Relaxed structures from a DFT study of interstitial H in C (Fd-3m)

They can include metastable forms, forms that only their symmetry keeps from distorting, and reference structures, such as a clean host or a free molecule. Many lattices were held, and may come from another functional. Learned potentials proposed many of the starting structures, and made any amorphous part.

A supercell with the defect (96 C and 1 H atoms, net moment 1 μB), relaxed in r2SCAN:
97
Lattice="-7.1196 3.5598 3.5598 -7.1196 -5.3397 1.7799 0 1.7799 8.8994" pbc="T T T"
C -4.005 -2.218 1.335
C -2.238 -0.439 1.321
C -6.675 -4.892 2.226
C -4.897 -3.104 2.236
C -3.124 -1.331 2.22
C -1.355 0.443 2.207
C -4.894 0.462 2.22
C -7.564 -4.006 3.114
C -5.781 -2.222 3.117
C -7.555 -0.439 3.111
C -4.005 -0.441 3.11
C -5.778 1.34 3.112
C -2.205 1.337 3.132
C -10.194 -3.106 4.047
C -6.674 -3.119 4.009
C -8.443 -1.33 4.01
C -4.898 -1.338 4.002
C -6.674 0.444 3.998
C -3.115 0.447 4.006
C -8.459 2.229 3.996
C -4.892 2.228 4.008
C -11.11 -2.212 4.916
C -7.555 -2.228 4.9
C -5.782 -0.456 4.884
C -9.339 -0.442 4.897
C -2.228 -0.448 4.891
C -7.569 1.331 4.882
C -4.004 1.332 4.893
C -5.787 3.112 4.891
C -8.442 -3.12 5.798
C -10.23 -1.331 5.797
C -6.674 -1.342 5.784
C -3.115 -1.334 5.787
C -8.459 0.442 5.782
C -4.901 0.424 5.764
C -1.335 0.443 5.783
C -6.689 2.212 5.763
C -3.12 2.223 5.79
C -5.793 1.291 6.631
C -7.604 3.106 6.632
C -7.552 -4.02 6.679
C -9.34 -2.229 6.683
C -5.778 -2.226 6.679
C -7.569 -0.457 6.67
C -11.125 -0.444 6.681
C -4.004 -0.446 6.671
C -9.356 1.33 6.669
C -2.224 1.335 6.674
C -4.934 2.171 7.512
C -6.725 3.97 7.517
C -6.657 -3.12 7.571
C -12.021 -1.34 7.567
C -8.459 -1.344 7.569
C -4.892 -1.332 7.568
C -10.244 0.439 7.568
C -6.69 0.423 7.553
C -3.12 0.449 7.563
C -8.479 2.213 7.553
C -5.99 2.905 8.247
C -7.605 1.293 8.445
C -4.022 1.34 8.448
C -11.142 -2.231 8.459
C -7.559 -2.229 8.456
C -12.904 -0.462 8.46
C -9.358 -0.459 8.459
C -5.787 -0.448 8.451
C -11.125 1.331 8.458
H -5.34 3.56 8.899
C -8.455 -3.115 9.344
C -6.675 -1.334 9.348
C -8.475 0.427 9.342
C -4.901 0.447 9.34
C -6.725 2.176 9.311
C -3.127 2.24 9.34
C -10.247 -1.34 9.36
C -12.014 0.44 9.361
C -9.344 -2.223 10.235
C -7.564 -0.446 10.232
C -5.785 1.34 10.217
C -9.324 1.353 10.236
C -7.552 3.12 10.219
C -5.778 -2.203 10.255
C -11.074 -0.396 10.268
C -3.954 3.149 10.282
C -8.451 -1.332 11.128
C -6.674 0.449 11.121
C -10.194 0.487 11.133
C -8.441 2.239 11.119
C -6.657 4.011 11.119
C -11.809 -1.125 11.331
C -9.32 -0.433 12.026
C -11.109 1.357 12.026
C -9.34 3.124 12.009
C -7.559 4.897 12.009
C -12.865 -0.391 12.066
C -12.006 0.489 12.948
C -10.23 2.237 12.908

A supercell with the defect (96 C and 1 H atoms, net moment 1 μB), relaxed in HSE06:
97
Lattice="-7.1196 3.5598 3.5598 -7.1196 -5.3397 1.7799 0 1.7799 8.8994" pbc="T T T"
C -4.006 -2.218 1.335
C -2.238 -0.44 1.321
C -6.675 -4.892 2.226
C -4.896 -3.104 2.236
C -3.124 -1.331 2.22
C -1.355 0.443 2.207
C -4.894 0.461 2.22
C -7.564 -4.006 3.114
C -5.782 -2.222 3.117
C -7.556 -0.439 3.111
C -4.005 -0.441 3.11
C -5.778 1.34 3.113
C -2.205 1.337 3.132
C -10.194 -3.106 4.047
C -6.674 -3.119 4.009
C -8.443 -1.33 4.01
C -4.897 -1.338 4.002
C -6.673 0.444 3.998
C -3.115 0.446 4.006
C -8.458 2.229 3.997
C -4.892 2.228 4.008
C -11.11 -2.212 4.916
C -7.556 -2.228 4.9
C -5.783 -0.456 4.884
C -9.34 -0.442 4.897
C -2.228 -0.448 4.891
C -7.569 1.331 4.882
C -4.005 1.332 4.893
C -5.787 3.112 4.891
C -8.441 -3.12 5.798
C -10.229 -1.331 5.797
C -6.673 -1.342 5.784
C -3.115 -1.334 5.786
C -8.459 0.442 5.782
C -4.9 0.423 5.764
C -1.335 0.443 5.783
C -6.689 2.212 5.764
C -3.12 2.223 5.789
C -5.793 1.291 6.63
C -7.605 3.106 6.632
C -7.552 -4.02 6.679
C -9.34 -2.229 6.683
C -5.778 -2.226 6.679
C -7.569 -0.457 6.67
C -11.125 -0.444 6.681
C -4.004 -0.446 6.671
C -9.356 1.33 6.669
C -2.224 1.335 6.674
C -4.933 2.17 7.511
C -6.726 3.971 7.516
C -6.657 -3.119 7.571
C -12.021 -1.34 7.566
C -8.459 -1.343 7.569
C -4.892 -1.332 7.568
C -10.243 0.439 7.568
C -6.689 0.423 7.553
C -3.12 0.449 7.563
C -8.478 2.213 7.553
C -5.991 2.905 8.246
C -7.605 1.292 8.445
C -4.022 1.34 8.448
C -11.142 -2.231 8.459
C -7.559 -2.229 8.456
C -12.905 -0.461 8.46
C -9.358 -0.459 8.459
C -5.787 -0.448 8.451
C -11.125 1.331 8.458
H -5.34 3.56 8.899
C -8.455 -3.115 9.344
C -6.675 -1.334 9.348
C -8.475 0.426 9.343
C -4.901 0.446 9.34
C -6.726 2.175 9.312
C -3.127 2.24 9.34
C -10.247 -1.339 9.359
C -12.013 0.44 9.361
C -9.344 -2.223 10.236
C -7.565 -0.446 10.232
C -5.786 1.34 10.218
C -9.324 1.353 10.236
C -7.552 3.119 10.219
C -5.779 -2.203 10.255
C -11.073 -0.395 10.267
C -3.953 3.149 10.283
C -8.451 -1.332 11.127
C -6.674 0.449 11.121
C -10.193 0.487 11.134
C -8.441 2.239 11.12
C -6.657 4.011 11.119
C -11.808 -1.125 11.332
C -9.321 -0.433 12.026
C -11.11 1.357 12.026
C -9.34 3.123 12.009
C -7.559 4.897 12.009
C -12.866 -0.39 12.067
C -12.005 0.489 12.948
C -10.229 2.237 12.908

A supercell with the defect (96 C and 1 H atoms, net moment 1 μB), relaxed in PBEsol:
97
Lattice="-7.1196 3.5598 3.5598 -7.1196 -5.3397 1.7799 0 1.7799 8.8994" pbc="T T T"
C -4.006 -2.218 1.335
C -2.238 -0.44 1.321
C -6.675 -4.892 2.226
C -4.896 -3.104 2.236
C -3.124 -1.331 2.22
C -1.355 0.443 2.207
C -4.894 0.461 2.219
C -7.564 -4.006 3.114
C -5.782 -2.222 3.117
C -7.555 -0.439 3.111
C -4.005 -0.441 3.11
C -5.778 1.34 3.113
C -2.204 1.337 3.133
C -10.194 -3.105 4.047
C -6.674 -3.119 4.009
C -8.443 -1.33 4.011
C -4.897 -1.338 4.002
C -6.673 0.444 3.998
C -3.115 0.446 4.006
C -8.459 2.229 3.997
C -4.892 2.228 4.008
C -11.11 -2.212 4.916
C -7.556 -2.228 4.9
C -5.783 -0.456 4.883
C -9.34 -0.442 4.897
C -2.228 -0.448 4.891
C -7.569 1.331 4.882
C -4.004 1.332 4.893
C -5.787 3.112 4.891
C -8.441 -3.12 5.799
C -10.229 -1.331 5.797
C -6.674 -1.342 5.784
C -3.115 -1.334 5.786
C -8.459 0.442 5.782
C -4.9 0.423 5.763
C -1.335 0.443 5.783
C -6.689 2.212 5.763
C -3.12 2.223 5.789
C -5.794 1.291 6.63
C -7.605 3.105 6.632
C -7.552 -4.019 6.679
C -9.34 -2.229 6.683
C -5.778 -2.226 6.679
C -7.569 -0.458 6.67
C -11.125 -0.444 6.681
C -4.004 -0.446 6.671
C -9.356 1.33 6.669
C -2.224 1.335 6.674
C -4.932 2.171 7.512
C -6.726 3.972 7.516
C -6.657 -3.12 7.571
C -12.021 -1.34 7.566
C -8.459 -1.344 7.569
C -4.892 -1.332 7.568
C -10.243 0.439 7.568
C -6.689 0.423 7.553
C -3.12 0.449 7.563
C -8.478 2.213 7.553
C -5.994 2.901 8.243
C -7.606 1.292 8.445
C -4.022 1.34 8.448
C -11.141 -2.231 8.459
C -7.559 -2.229 8.456
C -12.904 -0.461 8.46
C -9.358 -0.459 8.459
C -5.787 -0.448 8.451
C -11.125 1.331 8.458
H -5.34 3.56 8.899
C -8.455 -3.115 9.345
C -6.675 -1.334 9.348
C -8.475 0.426 9.343
C -4.901 0.446 9.34
C -6.726 2.175 9.313
C -3.128 2.24 9.34
C -10.247 -1.34 9.359
C -12.014 0.44 9.36
C -9.344 -2.223 10.235
C -7.565 -0.446 10.232
C -5.785 1.34 10.218
C -9.324 1.354 10.236
C -7.551 3.12 10.22
C -5.779 -2.203 10.256
C -11.073 -0.395 10.266
C -3.954 3.147 10.283
C -8.451 -1.332 11.127
C -6.674 0.449 11.121
C -10.193 0.488 11.134
C -8.441 2.239 11.12
C -6.658 4.011 11.119
C -11.805 -1.121 11.336
C -9.32 -0.433 12.026
C -11.109 1.357 12.026
C -9.34 3.123 12.009
C -7.559 4.897 12.009
C -12.867 -0.391 12.067
C -12.005 0.489 12.949
C -10.229 2.237 12.909

A supercell with the defect (96 C and 1 H atoms, net moment 1 μB), relaxed in RPBE:
97
Lattice="-7.1196 3.5598 3.5598 -7.1196 -5.3397 1.7799 0 1.7799 8.8994" pbc="T T T"
C -4.006 -2.218 1.335
C -2.238 -0.44 1.321
C -6.675 -4.892 2.226
C -4.896 -3.104 2.236
C -3.124 -1.331 2.22
C -1.355 0.443 2.207
C -4.894 0.461 2.219
C -7.564 -4.006 3.114
C -5.782 -2.222 3.117
C -7.556 -0.439 3.111
C -4.005 -0.441 3.11
C -5.778 1.34 3.113
C -2.205 1.337 3.133
C -10.194 -3.105 4.047
C -6.674 -3.119 4.009
C -8.443 -1.33 4.01
C -4.897 -1.338 4.002
C -6.673 0.444 3.998
C -3.115 0.446 4.006
C -8.459 2.229 3.997
C -4.892 2.228 4.008
C -11.11 -2.212 4.916
C -7.556 -2.228 4.9
C -5.783 -0.456 4.883
C -9.34 -0.442 4.897
C -2.228 -0.448 4.891
C -7.569 1.331 4.882
C -4.004 1.332 4.893
C -5.787 3.112 4.891
C -8.441 -3.12 5.799
C -10.229 -1.331 5.797
C -6.674 -1.342 5.784
C -3.115 -1.334 5.786
C -8.459 0.442 5.782
C -4.9 0.423 5.763
C -1.335 0.443 5.783
C -6.689 2.213 5.764
C -3.12 2.223 5.789
C -5.793 1.291 6.63
C -7.604 3.106 6.632
C -7.552 -4.019 6.679
C -9.34 -2.229 6.683
C -5.778 -2.226 6.679
C -7.569 -0.457 6.67
C -11.125 -0.444 6.681
C -4.004 -0.446 6.671
C -9.356 1.33 6.669
C -2.224 1.335 6.674
C -4.932 2.171 7.512
C -6.725 3.972 7.516
C -6.658 -3.12 7.571
C -12.021 -1.34 7.567
C -8.459 -1.343 7.569
C -4.892 -1.332 7.568
C -10.243 0.439 7.568
C -6.689 0.423 7.553
C -3.12 0.449 7.563
C -8.478 2.213 7.553
C -5.992 2.904 8.245
C -7.605 1.292 8.445
C -4.022 1.34 8.448
C -11.141 -2.231 8.459
C -7.559 -2.229 8.456
C -12.904 -0.461 8.46
C -9.358 -0.459 8.459
C -5.787 -0.448 8.451
C -11.125 1.331 8.458
H -5.34 3.56 8.899
C -8.455 -3.115 9.345
C -6.675 -1.334 9.348
C -8.475 0.426 9.343
C -4.901 0.446 9.34
C -6.725 2.176 9.313
C -3.127 2.239 9.34
C -10.247 -1.34 9.359
C -12.014 0.44 9.36
C -9.344 -2.223 10.235
C -7.565 -0.446 10.232
C -5.785 1.34 10.218
C -9.324 1.354 10.236
C -7.552 3.12 10.22
C -5.779 -2.203 10.255
C -11.073 -0.396 10.266
C -3.954 3.147 10.282
C -8.451 -1.332 11.127
C -6.674 0.449 11.121
C -10.194 0.487 11.134
C -8.441 2.239 11.12
C -6.658 4.011 11.119
C -11.807 -1.124 11.333
C -9.321 -0.433 12.026
C -11.11 1.357 12.026
C -9.34 3.123 12.009
C -7.559 4.897 12.009
C -12.867 -0.391 12.066
C -12.005 0.489 12.948
C -10.229 2.237 12.909
